Relaxed structures: In0.625Ga0.375As/In0.375Al0.625As0.5625Sb0.4375 on InP(001)

Each layer is strained to the substrate's lattice, and an alloy is one quasirandom cell.

A superlattice of the two layers (Al15As38Ga7In26Sb10), relaxed in r2SCAN:
96
Lattice="8.3226 0 0 0 8.3226 0 0 0 36.3828" pbc="T T T"
In 4.193 0.09 0.663
In 8.299 0.077 0.681
In 0.015 4.107 0.715
Ga 4.17 4.068 0.689
As 6.137 4.128 2.142
As 2.089 0.029 2.225
As 2.206 4.119 2.157
As 6.24 0.028 2.266
In 2.131 6.213 3.745
In 6.2 6.199 3.731
In 2.124 2.1 3.817
In 6.207 2.121 3.795
As 8.309 2.184 5.316
As 8.31 6.132 5.263
As 4.185 2.077 5.43
As 4.183 6.246 5.389
Ga 4.188 4.17 6.75
Ga 8.282 4.17 6.735
In 8.278 8.307 6.742
Ga 4.202 8.315 6.765
As 2.072 4.168 8.014
As 2.181 8.319 8.117
As 6.234 4.169 8.18
As 6.136 8.318 8.287
In 2.111 2.118 9.613
Ga 6.202 2.114 9.614
In 2.112 6.208 9.62
Ga 6.2 6.212 9.618
As 8.22 2.077 11.011
As 8.219 6.249 11.004
As 4.256 2.182 11.124
As 4.256 6.144 11.123
Ga 4.211 4.166 12.572
In 8.282 4.169 12.569
In 4.19 8.322 12.598
In 8.282 8.319 12.59
As 2.188 4.174 13.971
As 6.136 4.178 14.067
As 2.072 8.313 14.133
As 6.239 8.314 14.195
In 2.11 2.142 15.62
In 6.205 2.125 15.662
In 2.114 6.183 15.661
In 6.198 6.205 15.708
As -0.001 2.213 17.163
As 0 6.114 17.217
As 4.151 2.106 17.265
As 4.147 6.229 17.33
In 0.011 0.025 18.604
Al 4.11 0.035 18.593
Al 4.172 4.138 18.664
Al 8.293 4.136 18.667
As 2.077 4.12 19.94
As 2.178 0.067 20.038
As 6.224 4.101 20.102
Sb 6.121 0.037 20.284
In 2.126 6.229 21.458
In 2.12 2.129 21.644
Al 6.2 6.063 21.578
Al 6.199 2.243 21.764
As 8.258 2.16 23.09
Sb 8.279 6.215 23.126
As 4.216 2.228 23.254
Sb 4.202 6.101 23.257
In 8.288 0.135 24.709
In 4.192 0.088 24.766
In 0.086 4.074 24.853
Al 4.056 4.056 24.881
As 2.165 4.092 26.443
Sb 6.158 4.115 26.444
Sb 2.053 0.025 26.512
Sb 6.271 0.04 26.57
Al 2.022 6.084 27.892
Al 2.102 2.197 28.011
Al 6.339 6.193 28.013
Al 6.228 2.124 28.125
As 0.025 2.218 29.371
As 0.044 6.082 29.387
As 4.141 2.132 29.456
Sb 4.148 6.215 29.479
In 0.059 0.008 30.798
Al 4.084 0.136 30.873
Al 8.313 4.123 30.907
Al 4.188 4.048 30.991
As 2.069 4.089 32.23
As 2.164 0.085 32.327
As 6.269 4.074 32.381
Sb 6.159 0.047 32.478
In 2.142 6.219 33.714
Al 6.218 6.086 33.794
In 2.09 2.128 33.967
Al 6.249 2.202 34.029
As 8.247 2.11 35.435
Sb 8.279 6.235 35.366
As 4.249 2.201 35.49
Sb 4.238 6.127 35.488
